Relaxed point defects in Ba2ZnCu2Te2O2 (Cmce)

Each is one defect in a periodic cell, named by the atoms that it adds and removes. Nearby atoms may have rearranged, and its site needn't be the most stable one. Unless it was free, the lattice is the bulk crystal's, which may come from another functional.

Ba in place of one O atom (Ba17Cu16O15Te16Zn8, charge +3, atomic moments summing to 0.6 μB), loosely relaxed in r2SCAN:
72
Lattice="10.1285 -3.0601 -6.1205 10.1285 3.0601 6.1205 0 -12.2406 0" pbc="T T T"
Zn 10.138 -3.333 -5.903
O 10.141 -7.773 -4.775
O 10.07 -4.77 -4.373
Ba 8.694 -12.813 -4.228
O 10.359 -10.967 -4.232
Zn 10.171 -6.3 -3.255
Ba 12.097 -9.061 -3.135
Te 6.475 -6.316 -3.054
Te 13.733 -6.035 -3.131
Te 13.604 -12.294 -2.973
Ba 8.508 -9.22 -2.998
Ba 11.861 -3.101 -2.862
Ba 8.216 -3.497 -2.774
Te 6.059 -12.103 -2.708
Zn 10.95 -11.892 -2.606
O 9.95 -1.282 -2.22
O 10.209 -7.489 -1.808
Cu 15.188 -7.563 -1.563
Cu 15.151 -10.823 -1.425
Cu 4.979 -7.821 -1.418
Cu 5.134 -4.679 -1.405
Cu 15.285 -4.717 -1.446
O 10.119 -4.432 -1.29
Cu 15.246 -1.336 -1.328
O 10.325 -10.609 -1.229
Cu 4.699 -10.429 -1.22
Cu 4.877 -1.58 -1.139
Ba 11.982 -6.148 -0.212
Ba 1.695 -9.043 -0.119
Te 3.428 -6.147 -0.096
Te 6.649 -9.266 0.025
Te 13.623 -9.202 -0.024
Ba 8.4 -6.253 -0.014
Te 16.855 -6.269 0.022
Ba 1.801 -3.065 -0.021
Te 13.806 -3.079 0.019
Ba 18.379 -3.069 0.015
Ba 8.49 -0.071 -0.011
Te 16.893 -12.081 0.093
Zn 10.478 -9.288 0.091
Te 6.597 -3.052 0.096
Zn 10.13 -3.332 0.208
Te 3.262 0.068 0.157
Ba 12.046 -0.086 0.316
O 10.164 -1.785 1.227
Cu 4.801 -7.951 1.252
O 10.26 -7.844 1.264
Cu 4.872 -4.505 1.295
Cu 15.118 -7.631 1.426
Cu 15.19 -4.84 1.385
Cu 5.027 -10.751 1.453
Cu 15.227 -10.642 1.542
Cu 15.285 -1.477 1.505
Cu 5.064 -1.332 1.467
O 10.102 -4.782 1.666
O 10.222 -10.912 1.774
Zn 10.576 -6.331 2.634
Te 6.138 -6.232 2.775
Ba 8.465 -9.189 3.037
Te 13.542 -6.1 2.973
Ba 11.899 -3.024 3.033
Ba 8.379 -2.892 3.003
Te 6.535 0.093 3.131
Ba 12.043 -9.236 3.153
Te 13.808 -0.026 3.163
Zn 10.127 0.205 3.288
O 10.264 -7.365 4.174
O 10.085 -1.302 4.418
O 10.183 -4.209 4.779
O 10.123 1.652 4.77
Ba 8.351 -5.928 4.949
Zn 10.147 -2.823 6.001

Ba in place of one Te atom (Ba17Cu16O16Te15Zn8, charge +2), relaxed in r2SCAN:
72
Lattice="10.1285 -3.0601 -6.1205 10.1285 3.0601 6.1205 0 -12.2406 0" pbc="T T T"
O 10.04 -13.944 -4.768
O 10.074 -7.887 -4.782
O 10.065 -10.945 -4.399
O 10.087 -4.883 -4.317
Zn 10.105 -12.463 -3.284
Ba 8.452 -3.119 -3.158
Te 13.407 -12.309 -3.127
Ba 11.848 -9.261 -3.069
Ba 8.45 -9.248 -3.088
Te 6.582 -6.141 -3.06
Te 6.512 -12.239 -3.029
Zn 10.06 -6.214 -3.045
Te 13.431 -6.15 -3.045
Ba 11.805 -3.115 -2.928
Cu 5.425 -10.058 -2.185
Cu 5.469 -2.18 -2.158
Cu 15.202 -10.925 -1.796
O 10.117 -1.328 -1.767
O 10.081 -7.496 -1.707
Cu 15.235 -7.444 -1.669
Cu 4.977 -7.593 -1.62
Cu 4.983 -4.64 -1.641
Cu 15.139 -4.669 -1.489
Cu 15.1 -1.485 -1.532
O 10.148 -10.471 -1.281
O 10.082 -4.419 -1.3
Te 13.745 -9.169 -0.102
Zn 10.113 -9.085 -0.077
Zn 20.151 -6.065 -0.058
Zn 0.76 -12.221 -0.009
Ba 4.476 -12.22 -0.007
Te 16.596 -12.237 0.002
Ba 18.444 -9.255 -0.017
Te 6.518 -9.184 -0.014
Ba 1.616 -9.086 -0.049
Te 3.513 -6.115 -0.005
Ba 8.325 -6.123 0.006
Ba 11.839 -6.125 0.004
Te 16.762 -6.112 -0.004
Zn 10.116 -3.155 0.049
Te 6.51 -3.052 0.007
Ba 18.438 -2.969 0.03
Ba 8.545 -0.001 0.004
Ba 11.879 -0.005 0.001
Ba 1.629 -3.124 0.065
Te 13.751 -3.085 0.099
O 10.08 -7.842 1.291
O 10.145 -1.786 1.275
Cu 15.094 -10.755 1.536
Cu 15.137 -7.57 1.47
Cu 4.986 -7.594 1.626
Cu 4.978 -4.646 1.621
O 10.079 -4.755 1.703
Cu 15.253 -4.827 1.716
O 10.118 -10.938 1.779
Cu 15.187 -1.341 1.773
Cu 5.482 -10.045 2.162
Cu 5.41 -2.159 2.159
Ba 11.803 -9.136 2.917
Ba 11.854 -2.986 3.044
Te 6.517 0.005 3.028
Te 6.579 -6.099 3.066
Te 13.417 -6.102 3.059
Zn 10.061 -6.003 3.076
Ba 8.435 -2.997 3.053
Te 13.405 0.06 3.124
Ba 8.458 -9.121 3.158
Zn 10.105 0.21 3.306
O 10.088 -7.36 4.327
O 10.064 -1.325 4.421
O 10.067 -4.348 4.761
O 10.043 1.692 4.773

Ba in place of one Te atom (Ba17Cu16O16Te15Zn8, charge +4), loosely relaxed in r2SCAN:
72
Lattice="10.1285 -3.0601 -6.1205 10.1285 3.0601 6.1205 0 -12.2406 0" pbc="T T T"
O 10.243 -14.032 -4.833
O 10.067 -7.864 -4.812
O 10.044 -10.907 -4.41
O 10.081 -4.835 -4.331
Te 13.434 -12.314 -3.128
Ba 8.419 -9.16 -3.128
Ba 11.896 -9.185 -3.105
Zn 10.073 -6.184 -3.069
Te 6.582 -6.116 -3.056
Te 13.409 -6.059 -3.117
Ba 8.454 -3.073 -3.083
Te 6.517 -12.234 -3.016
Zn 10.121 -12.104 -2.987
Ba 11.78 -3.048 -2.85
Cu 5.442 -10.066 -2.173
Cu 5.486 -2.166 -2.158
Cu 15.242 -10.954 -1.796
Cu 15.217 -7.408 -1.775
O 10.111 -1.258 -1.773
O 10.106 -7.482 -1.736
Cu 4.993 -7.603 -1.623
Cu 5.017 -4.609 -1.6
Cu 15.113 -4.631 -1.515
Cu 15.128 -1.484 -1.519
O 10.153 -10.504 -1.388
O 10.093 -4.356 -1.237
Zn 10.13 -9.048 -0.225
Te 13.774 -9.179 -0.14
Ba 4.571 -12.24 -0.014
Te 16.681 -12.236 -0.003
Te 6.515 -9.21 -0.024
Ba 18.393 -9.202 0.004
Ba 1.574 -9.085 0.009
Te 3.557 -6.114 0
Ba 8.345 -6.121 0.005
Ba 11.87 -6.12 0.007
Te 16.672 -6.117 -0.002
Zn 20.154 -6.11 -0.019
Ba 1.567 -3.139 0.012
Te 6.518 -3.031 0.013
Ba 18.401 -3.023 0.005
Ba 8.552 -0.003 0.001
Ba 11.932 -0.006 0.002
Te 13.772 -3.064 0.137
Zn 10.13 -3.195 0.213
O 10.089 -7.897 1.234
O 10.152 -1.748 1.384
Cu 15.123 -10.759 1.518
Cu 15.109 -7.605 1.506
Cu 5.014 -7.628 1.6
Cu 4.996 -4.634 1.623
O 10.104 -4.775 1.745
O 10.111 -10.995 1.771
Cu 15.22 -4.84 1.788
Cu 15.236 -1.285 1.788
Cu 5.473 -10.078 2.144
Cu 5.432 -2.163 2.15
Ba 11.776 -9.194 2.833
Zn 10.12 -0.119 3.017
Te 6.51 -0.002 3.005
Ba 8.447 -9.172 3.059
Te 13.403 -6.188 3.129
Te 6.586 -6.122 3.056
Zn 10.068 -6.054 3.101
Ba 8.418 -3.085 3.115
Ba 11.895 -3.06 3.096
Te 13.433 0.069 3.14
O 10.076 -7.426 4.352
O 10.044 -1.34 4.418
O 10.064 -4.387 4.804
O 10.236 1.786 4.812
Zn 10.117 -9.14 6.07

Ba in place of one Te atom (Ba17Cu16O16Te15Zn8, charge -2), loosely relaxed in r2SCAN:
72
Lattice="10.1285 -3.0601 -6.1205 10.1285 3.0601 6.1205 0 -12.2406 0" pbc="T T T"
O 10.153 -7.918 -4.828
O 10.006 -13.866 -4.664
O 10.173 -10.954 -4.339
O 10.154 -4.844 -4.332
Zn 10.125 -12.428 -3.159
Ba 12.089 -3.081 -3.231
Te 13.804 -12.225 -3.053
Ba 8.47 -9.206 -3.135
Ba 11.931 -9.227 -3.071
Ba 8.486 -3.1 -3.138
Te 6.669 -6.162 -2.997
Te 13.762 -6.167 -3.003
Te 6.597 -12.198 -2.854
Zn 10.245 -6.008 -2.886
O 10.233 -7.477 -1.739
Cu 5.466 -2.13 -1.652
O 10.201 -1.391 -1.691
Cu 15.152 -10.544 -1.455
Cu 5.145 -4.646 -1.5
Cu 15.216 -1.58 -1.473
Cu 15.154 -7.784 -1.39
Cu 5.187 -7.6 -1.361
Cu 15.202 -4.538 -1.43
O 10.304 -4.444 -1.382
O 10.16 -10.499 -1.319
Cu 5.378 -10.134 -1.333
Ba 3.519 -12.302 -1.189
Zn 10.013 -8.99 -0.238
Zn 10.188 -2.943 -0.227
Zn 0.499 -12.228 -0.039
Ba 11.793 -12.209 0.024
Te 3.533 -6.105 -0.009
Te 6.905 -3.182 0.042
Te 13.608 -3.022 0.013
Ba 1.736 -9.187 0.07
Te 13.58 -9.2 0.141
Ba 18.474 -9.221 0.077
Te 7.025 -8.965 0.091
Te 16.683 -6.165 0.061
Ba 11.995 -6.097 0.08
Ba 8.531 -6.041 0.068
Ba 1.701 -3.06 0.104
Ba 18.451 -3.042 0.104
Ba 8.328 0.03 0.105
Te 16.533 0.043 0.173
Cu 4.747 -1.806 0.95
Cu 4.826 -10.557 1.033
O 10.148 -7.798 1.192
O 10.142 -1.818 1.262
Cu 5.123 -7.685 1.395
Cu 5.087 -4.512 1.406
Cu 15.212 -4.486 1.5
Cu 15.194 -7.755 1.626
Cu 15.137 -1.683 1.695
O 9.984 -11.055 1.787
Cu 15.143 -10.598 1.796
O 10.2 -4.826 1.815
Ba 11.338 -9.174 2.821
Ba 11.827 -3.037 3.001
Te 6.557 -6.059 3.064
Te 13.742 -6.088 3.145
Ba 8.344 -3.009 3.068
Te 6.512 -0.034 3.063
Te 13.596 -0.023 3.135
Zn 10.021 -5.973 3.245
Ba 8.043 -9.188 3.308
Zn 9.858 0.126 3.338
O 9.911 -7.425 4.381
O 10.081 -1.423 4.431
O 9.768 1.613 4.741
O 10.097 -4.427 4.795
Zn 10.124 -2.988 5.992

Ba in place of one Te atom (Ba17Cu16O16Te15Zn8, charge +1, atomic moments summing to 0.4 μB), relaxed in r2SCAN:
72
Lattice="10.1285 -3.0601 -6.1205 10.1285 3.0601 6.1205 0 -12.2406 0" pbc="T T T"
O 10.035 -13.945 -4.761
O 10.081 -7.888 -4.785
O 10.073 -10.956 -4.392
O 10.09 -4.882 -4.316
Zn 10.119 -12.48 -3.281
Te 13.395 -12.325 -3.15
Ba 8.451 -3.11 -3.15
Ba 8.44 -9.257 -3.081
Ba 11.835 -9.271 -3.064
Te 6.596 -6.126 -3.078
Te 6.496 -12.231 -3.031
Zn 10.064 -6.217 -3.044
Te 13.436 -6.198 -3.005
Ba 11.835 -3.145 -2.95
Cu 5.491 -2.198 -2.163
Cu 5.359 -10.112 -2.135
Cu 15.221 -10.971 -1.827
O 10.123 -1.344 -1.756
Cu 4.99 -7.594 -1.66
O 10.072 -7.498 -1.703
Cu 15.245 -7.472 -1.636
Cu 4.988 -4.643 -1.645
Cu 15.098 -1.462 -1.55
Cu 15.155 -4.707 -1.509
O 10.146 -10.477 -1.271
O 10.088 -4.417 -1.303
Te 13.751 -9.191 -0.072
Ba 1.624 -9.088 -0.063
Zn 10.117 -9.097 -0.058
Zn 0.751 -12.22 -0.008
Ba 4.452 -12.202 -0.024
Ba 8.533 -12.237 0.004
Te 16.607 -12.234 0.002
Ba 18.448 -9.257 -0.006
Te 6.506 -9.169 -0.035
Te 3.531 -6.113 -0.004
Ba 8.327 -6.119 0.006
Ba 11.837 -6.123 0.007
Te 16.785 -6.111 -0.007
Te 6.493 -3.059 0.024
Zn 10.122 -3.131 0.029
Ba 18.444 -2.963 0.023
Ba 11.88 -0.004 0.001
Ba 1.649 -3.113 0.089
Te 13.765 -3.067 0.074
O 10.083 -7.841 1.298
O 10.14 -1.777 1.274
Cu 15.151 -7.539 1.477
Cu 15.088 -10.78 1.554
Cu 4.986 -7.592 1.632
O 10.067 -4.755 1.702
Cu 15.271 -4.825 1.705
Cu 4.996 -4.637 1.664
O 10.119 -10.931 1.778
Cu 15.218 -1.285 1.811
Cu 5.298 -2.076 2.074
Cu 5.505 -10.027 2.161
Ba 11.818 -9.116 2.938
Te 13.414 -6.07 3.033
Ba 8.408 -2.994 3.039
Ba 11.84 -2.984 3.035
Te 6.492 -0.005 3.019
Te 6.59 -6.114 3.085
Zn 10.059 -6.005 3.074
Te 13.391 0.068 3.148
Ba 8.454 -9.133 3.152
Zn 10.113 0.214 3.308
O 10.084 -7.359 4.329
O 10.069 -1.326 4.424
O 10.068 -4.348 4.759
O 10.039 1.689 4.77
Zn 10.019 -2.989 6.045

Ba in place of one Te atom (Ba17Cu16O16Te15Zn8, charge +3, atomic moments summing to 0.3 μB), relaxed in r2SCAN:
72
Lattice="10.1285 -3.0601 -6.1205 10.1285 3.0601 6.1205 0 -12.2406 0" pbc="T T T"
O 10.089 -13.997 -4.823
O 10.083 -7.864 -4.805
O 10.065 -10.908 -4.407
O 10.067 -4.848 -4.328
Te 13.431 -12.281 -3.108
Ba 8.418 -9.173 -3.127
Ba 11.903 -9.196 -3.109
Zn 10.074 -6.2 -3.072
Te 6.586 -6.125 -3.068
Te 13.404 -6.093 -3.089
Ba 8.46 -3.075 -3.092
Te 6.523 -12.233 -3.031
Zn 10.118 -12.147 -3.021
Ba 11.779 -3.055 -2.935
Cu 5.439 -10.051 -2.185
Cu 5.489 -2.188 -2.168
Cu 15.221 -10.92 -1.763
Cu 15.218 -7.42 -1.752
O 10.119 -1.263 -1.765
O 10.101 -7.49 -1.73
Cu 4.982 -7.593 -1.628
Cu 5.008 -4.635 -1.611
Cu 15.11 -4.645 -1.507
Cu 15.117 -1.483 -1.519
O 10.149 -10.505 -1.374
O 10.104 -4.365 -1.252
Zn 10.142 -9.068 -0.185
Te 13.747 -9.171 -0.116
Zn 0.138 -12.212 -0.038
Ba 4.589 -12.238 -0.009
Te 16.657 -12.24 -0.003
Te 6.531 -9.185 -0.023
Ba 18.418 -9.216 0.014
Ba 1.608 -9.149 0.008
Te 3.519 -6.118 -0.001
Ba 8.347 -6.123 0.006
Ba 11.872 -6.122 0.005
Te 16.689 -6.117 -0.002
Zn 20.199 -6.112 -0.012
Ba 1.599 -3.078 0.006
Te 6.536 -3.058 0.016
Ba 18.418 -3.017 -0.004
Ba 8.523 -0.004 0.001
Ba 11.935 -0.005 0.003
Te 13.75 -3.072 0.115
Zn 10.139 -3.177 0.172
O 10.102 -7.89 1.249
O 10.147 -1.748 1.366
Cu 15.116 -10.76 1.516
Cu 15.108 -7.594 1.5
Cu 5.007 -7.603 1.609
Cu 4.985 -4.645 1.627
O 10.099 -4.764 1.738
O 10.12 -10.987 1.761
Cu 15.216 -4.827 1.76
Cu 15.222 -1.316 1.76
Cu 5.482 -10.054 2.159
Cu 5.437 -2.181 2.171
Ba 11.786 -9.189 2.914
Zn 10.117 -0.079 3.04
Te 6.526 -0.005 3.027
Ba 8.453 -9.167 3.072
Te 13.397 -6.15 3.095
Te 6.588 -6.115 3.068
Zn 10.075 -6.032 3.105
Ba 8.416 -3.066 3.115
Ba 11.903 -3.041 3.099
Te 13.432 0.042 3.112
O 10.069 -7.41 4.343
O 10.064 -1.337 4.41
O 10.081 -4.382 4.799
O 10.085 1.753 4.805

Ba in place of one Cu atom (Ba17Cu15O16Te16Zn8, charge +1), loosely relaxed in r2SCAN:
72
Lattice="10.1285 -3.0601 -6.1205 10.1285 3.0601 6.1205 0 -12.2406 0" pbc="T T T"
Zn 10.226 -3.365 -5.998
O 10.09 -14.134 -4.859
O 10.145 -7.943 -4.897
O 10.126 -4.849 -4.421
O 10.108 -11.038 -4.308
Ba 8.455 -9.179 -3.383
Te 6.623 -6.028 -3.159
Ba 11.889 -3.063 -3.055
Ba 8.356 -2.978 -3.128
Te 6.557 -12.238 -3.036
Ba 11.833 -9.143 -3.043
Te 13.655 -6.199 -3.034
Zn 10.176 -5.973 -2.933
Zn 10.23 -12.077 -2.76
Te 13.457 -12.125 -2.597
Cu 5.671 -10.057 -2.1
Cu 5.216 -7.583 -1.67
O 10.229 -7.423 -1.747
O 10.129 -1.376 -1.671
Cu 15.165 -7.852 -1.644
Cu 15.094 -4.476 -1.648
Cu 5.019 -1.533 -1.611
Cu 15.292 -10.499 -1.426
O 10.178 -4.38 -1.42
Cu 15.159 -1.632 -1.41
O 10.24 -10.546 -1.312
Cu 5.127 -4.798 -1.339
Te 7.239 -8.91 -0.353
Zn 10.036 -8.975 -0.234
Zn 10.204 -2.938 -0.194
Te 16.72 -12.218 -0.062
Te 16.621 -6.107 -0.139
Te 3.218 -0.37 -0.059
Ba 1.467 -9.257 0.031
Ba 18.413 -9.224 0.029
Ba 11.966 -6.153 0.045
Ba 8.448 -5.901 -0.039
Ba 1.77 -3.309 0.045
Ba 18.448 -3.09 0.005
Te 6.527 -3.011 -0.017
Te 13.733 -9.163 0.146
Te 3.62 -6.41 0.058
Te 13.644 -3.147 0.079
Ba 8.439 -0.004 0.052
Ba 11.856 0.023 0.287
Ba 4.837 -10.193 1.015
O 10.216 -7.858 1.297
O 10.111 -1.827 1.291
Cu 15.163 -1.455 1.403
Cu 5.054 -4.651 1.495
Cu 15.184 -7.483 1.575
Cu 4.984 -1.551 1.591
Cu 15.169 -10.879 1.651
O 10.18 -4.85 1.728
Cu 15.226 -4.772 1.697
O 10.092 -11.005 1.858
Cu 4.62 -7.163 2.268
Ba 11.872 -9.246 3.022
Zn 10.12 -6.235 2.951
Te 6.77 -6.109 3.007
Ba 11.824 -3.134 3.02
Ba 8.372 -3.047 2.974
Te 6.55 0.043 3.024
Ba 8.456 -9.183 3.06
Te 13.569 -6.144 3.222
Te 13.69 -0.189 3.178
Zn 10.112 0.072 3.303
O 10.108 -7.478 4.314
O 10.093 -1.447 4.405
O 10.047 -4.45 4.791
O 10.058 1.575 4.781
Zn 10.06 -2.993 5.911

Cu in place of one O atom (Ba16Cu17O15Te16Zn8, charge +1), relaxed in r2SCAN:
72
Lattice="10.1285 -3.0601 -6.1205 10.1285 3.0601 6.1205 0 -12.2406 0" pbc="T T T"
Zn 10.122 -3.059 -6.027
O 10.128 -7.956 -4.725
Cu 10.108 -13.435 -4.642
O 10.107 -11.492 -4.373
O 10.12 -4.884 -4.311
Te 6.773 -12.316 -3.085
Te 13.484 -12.239 -3.104
Ba 8.332 -9.229 -3.131
Ba 11.953 -9.162 -3.111
Te 6.601 -6.204 -3.046
Zn 10.125 -6.2 -3.004
Te 13.66 -6.103 -3.03
Ba 8.303 -3.211 -2.978
Ba 11.948 -3.161 -2.97
Zn 10.145 -12.092 -2.575
Cu 5.124 -10.844 -1.673
O 10.131 -7.548 -1.699
Cu 15.106 -10.838 -1.568
Cu 15.191 -7.645 -1.561
Cu 5.09 -4.638 -1.584
O 10.135 -1.464 -1.593
Cu 15.172 -1.329 -1.641
Cu 5.084 -1.329 -1.53
Cu 5.069 -7.635 -1.421
Cu 15.156 -4.606 -1.42
O 10.139 -10.54 -1.331
O 10.128 -4.438 -1.307
Ba 18.357 -9.064 -0.295
Ba 1.863 -9.016 -0.281
Zn 10.128 -9.034 -0.161
Zn 10.128 -2.996 -0.084
Te 16.694 -12.222 0.028
Te 3.537 -12.146 0.023
Te 6.609 -9.259 -0.031
Te 13.666 -9.179 -0.015
Te 3.52 -6.052 -0.019
Ba 8.334 -6.104 -0.001
Ba 11.918 -6.068 0.009
Te 16.726 -6.138 -0.022
Te 6.554 -3.038 -0.029
Te 13.683 -2.947 -0.008
Ba 1.789 -2.991 0.072
Ba 18.456 -3.028 0.061
Ba 8.349 -0.035 0.182
Ba 11.906 0.016 0.188
O 10.124 -7.849 1.307
Cu 4.978 -7.82 1.404
Cu 15.214 -4.509 1.373
O 10.12 -1.795 1.358
Cu 5.039 -4.492 1.505
Cu 5.046 -1.51 1.5
Cu 15.188 -10.655 1.586
Cu 15.266 -7.824 1.574
Cu 5.064 -10.645 1.653
O 10.12 -4.818 1.705
Cu 15.206 -1.514 1.653
O 10.122 -10.953 1.84
Zn 10.117 -6.248 2.861
Te 6.444 -6.187 2.953
Te 13.803 -6.1 2.97
Ba 8.366 -3.085 2.997
Ba 11.871 -3.052 3.004
Ba 8.358 -9.194 3.064
Ba 11.884 -9.155 3.065
Te 6.536 -0.017 3.135
Te 13.693 0.054 3.147
Zn 10.128 0.131 3.295
O 10.117 -7.393 4.304
O 10.125 -1.309 4.489
O 10.116 -4.296 4.797
O 10.122 1.723 4.846
Zn 10.126 -2.83 5.937

Cu in place of one O atom (Ba16Cu17O15Te16Zn8, charge -1), relaxed in r2SCAN:
72
Lattice="10.1285 -3.0601 -6.1205 10.1285 3.0601 6.1205 0 -12.2406 0" pbc="T T T"
O 10.145 -10.464 -4.849
O 10.123 -7.643 -4.751
Cu 10.119 -13.718 -4.573
O 10.127 -4.793 -4.199
Ba 8.38 -9.29 -3.205
Ba 11.891 -9.192 -3.199
Zn 10.116 -6.336 -3.153
Te 6.652 -12.368 -3.054
Te 13.634 -12.194 -3.066
Te 6.606 -6.245 -3.055
Te 13.652 -6.051 -3.052
Ba 8.358 -3.255 -2.884
Ba 11.898 -3.151 -2.863
Zn 10.14 -12.324 -2.73
Cu 5.039 -10.865 -1.691
O 10.126 -7.602 -1.738
Cu 15.203 -7.647 -1.698
Cu 5.092 -4.615 -1.703
Cu 15.233 -1.365 -1.569
O 10.137 -10.666 -1.473
Cu 15.164 -10.846 -1.405
Cu 5.051 -7.622 -1.395
Cu 15.139 -4.598 -1.389
O 10.164 -1.502 -1.272
Cu 5.043 -1.355 -1.324
O 10.126 -4.434 -1.188
Zn 10.125 -9.16 -0.285
Te 6.58 -9.3 -0.079
Te 13.672 -9.124 -0.07
Ba 18.452 -9.042 -0.092
Ba 1.802 -8.942 -0.058
Te 3.43 -12.082 0.031
Ba 8.397 -6.175 0.017
Te 16.68 -6.179 -0.018
Ba 11.858 -6.1 0.019
Te 3.561 -5.982 -0.017
Te 6.509 -3.122 0.041
Ba 18.493 -3.017 0.044
Zn 10.132 -3.019 0.093
Ba 1.734 -2.921 0.063
Te 13.719 -2.945 0.059
Ba 8.362 -0.086 0.138
Ba 11.899 0.01 0.13
Te 16.797 -0.009 0.052
O 10.119 -7.999 1.175
Cu 15.19 -10.677 1.408
Cu 5.046 -7.728 1.357
Cu 15.17 -4.616 1.419
Cu 5.025 -1.393 1.4
Cu 5.063 -10.706 1.63
O 10.104 -1.782 1.568
Cu 15.176 -7.779 1.671
O 10.119 -4.836 1.666
Cu 5.07 -4.608 1.711
Cu 15.254 -1.439 1.701
O 10.118 -11.023 1.762
Ba 8.386 -9.223 2.944
Ba 11.845 -9.132 2.944
Te 6.568 -6.247 3.046
Ba 8.332 -3.088 3.048
Te 13.687 -6.07 3.055
Ba 11.906 -3.01 3.062
Te 6.539 -0.043 3.131
Te 13.697 0.126 3.126
Zn 10.13 -5.948 3.159
Zn 10.127 -0.004 3.207
O 10.109 -7.462 4.249
O 10.129 -1.385 4.548
O 10.125 -4.4 4.569
O 10.113 1.659 4.694
Zn 10.11 -9.039 5.873
Zn 10.129 -2.934 6.031

Cu in place of one O atom (Ba16Cu17O15Te16Zn8, charge -3), loosely relaxed in r2SCAN:
72
Lattice="10.1285 -3.0601 -6.1205 10.1285 3.0601 6.1205 0 -12.2406 0" pbc="T T T"
O 10.042 -10.497 -4.77
O 10.17 -7.669 -4.754
Cu 9.814 -13.874 -4.672
O 10.114 -4.832 -4.223
Te 13.813 -12.397 -3.154
Ba 11.831 -9.363 -3.175
Ba 8.357 -9.179 -3.114
Zn 10.192 -6.342 -3.144
Te 13.637 -6.239 -3.129
Te 6.579 -12.135 -2.966
Ba 11.8 -3.185 -3.033
Zn 10.215 -12.391 -2.932
Te 6.539 -6.06 -2.94
Ba 8.241 -3.165 -2.771
Cu 15.329 -10.928 -1.678
O 10.142 -7.575 -1.716
Cu 15.159 -4.674 -1.724
Cu 5.092 -1.65 -1.669
Cu 5.052 -7.811 -1.639
Cu 5.105 -10.556 -1.403
O 10.068 -10.606 -1.423
Cu 15.164 -7.476 -1.387
Cu 5.021 -4.424 -1.347
O 10.046 -1.517 -1.347
Cu 15.258 -1.313 -1.266
O 10.141 -4.442 -1.186
Zn 10.04 -9.138 -0.211
Te 13.703 -9.297 -0.147
Te 3.516 -6.196 -0.1
Te 13.666 -3.134 -0.076
Te 3.617 -0.07 -0.101
Ba 1.687 -9.154 -0.022
Te 6.645 -9.055 0.046
Ba 18.333 -8.905 0.013
Ba 11.851 -6.167 -0.016
Ba 1.779 -3.051 -0.016
Zn 10.117 -2.983 0.038
Ba 11.84 -0.053 -0.014
Ba 8.398 -6.055 0.059
Te 16.644 -5.926 0.07
Ba 18.544 -2.909 0.124
Ba 8.36 0.034 0.09
Te 16.83 -12.086 0.182
Te 6.528 -2.963 0.177
O 10.138 -7.948 1.226
Cu 5.183 -10.856 1.363
Cu 15.18 -7.772 1.383
Cu 5.04 -4.764 1.414
Cu 15.243 -1.615 1.371
O 10.137 -1.756 1.52
O 10.134 -10.987 1.722
Cu 15.169 -10.567 1.678
Cu 5.045 -7.528 1.653
O 10.134 -4.814 1.705
Cu 15.114 -4.442 1.707
Cu 5.026 -1.322 1.752
Ba 11.872 -9.221 2.894
Te 13.637 -6.212 2.99
Ba 11.894 -3.091 3.013
Te 13.667 -0.085 2.984
Ba 8.396 -9.11 3.059
Te 6.576 -6.012 3.128
Ba 8.368 -2.984 3.113
Zn 10.111 -5.945 3.184
Zn 10.136 0.009 3.169
Te 6.65 0.096 3.215
O 10.166 -7.459 4.256
O 10.164 -1.393 4.515
O 10.103 -4.394 4.618
O 10.156 1.592 4.635
Zn 10.357 -9.148 5.862
Zn 10.127 -2.985 6.079

Cu in place of one O atom (Ba16Cu17O15Te16Zn8, charge -2, atomic moments summing to 0.4 μB), relaxed in r2SCAN:
72
Lattice="10.1285 -3.0601 -6.1205 10.1285 3.0601 6.1205 0 -12.2406 0" pbc="T T T"
O 10.08 -10.467 -4.803
O 10.152 -7.652 -4.765
Cu 10.056 -13.753 -4.592
O 10.117 -4.819 -4.211
Ba 11.863 -9.321 -3.223
Ba 8.349 -9.188 -3.151
Zn 10.161 -6.346 -3.152
Te 13.7 -12.366 -3.143
Te 13.645 -6.254 -3.126
Te 6.571 -6.064 -2.952
Ba 11.858 -3.222 -2.998
Te 6.548 -12.15 -2.949
Zn 10.084 -12.338 -2.791
Ba 8.302 -3.137 -2.834
Cu 15.262 -10.909 -1.682
Cu 5.077 -7.814 -1.679
O 10.133 -7.604 -1.74
Cu 15.161 -4.691 -1.71
Cu 5.05 -1.634 -1.618
O 10.096 -10.661 -1.468
Cu 5.058 -10.58 -1.405
Cu 15.171 -7.513 -1.388
Cu 5.054 -4.424 -1.379
O 10.068 -1.492 -1.299
Cu 15.185 -1.319 -1.297
O 10.126 -4.439 -1.189
Zn 10.088 -9.171 -0.261
Te 13.664 -9.292 -0.152
Ba 1.795 -9.094 -0.095
Te 3.574 -6.184 -0.104
Te 13.675 -3.142 -0.058
Te 3.549 -0.057 -0.079
Te 6.617 -9.091 0.038
Ba 18.415 -8.956 0.04
Ba 11.841 -6.176 -0.02
Ba 1.772 -3.027 -0.004
Ba 11.875 -0.073 0.045
Te 16.767 -12.098 0.138
Ba 8.393 -6.08 0.061
Te 16.664 -5.957 0.057
Zn 10.123 -2.996 0.054
Ba 18.538 -2.902 0.104
Ba 8.347 0.009 0.139
Te 6.55 -2.968 0.156
O 10.127 -7.992 1.185
Cu 5.106 -10.827 1.388
Cu 15.193 -7.808 1.36
Cu 5.083 -4.756 1.436
Cu 15.233 -1.618 1.392
O 10.139 -1.771 1.54
O 10.135 -11.006 1.74
Cu 15.16 -10.566 1.656
Cu 5.068 -7.563 1.678
O 10.134 -4.831 1.692
Cu 15.148 -4.45 1.695
Cu 4.999 -1.346 1.727
Ba 11.871 -9.215 2.913
Ba 8.41 -9.124 3.022
Te 13.658 -6.215 2.96
Ba 11.903 -3.095 3.019
Te 13.674 -0.079 3.004
Te 6.602 -6.034 3.147
Ba 8.36 -2.993 3.103
Zn 10.112 -5.941 3.187
Zn 10.142 0.009 3.187
Te 6.583 0.117 3.2
O 10.171 -7.47 4.248
O 10.137 -1.375 4.528
O 10.12 -4.391 4.601
O 10.156 1.651 4.678
Zn 10.222 -9.059 5.88
Zn 10.127 -2.96 6.056
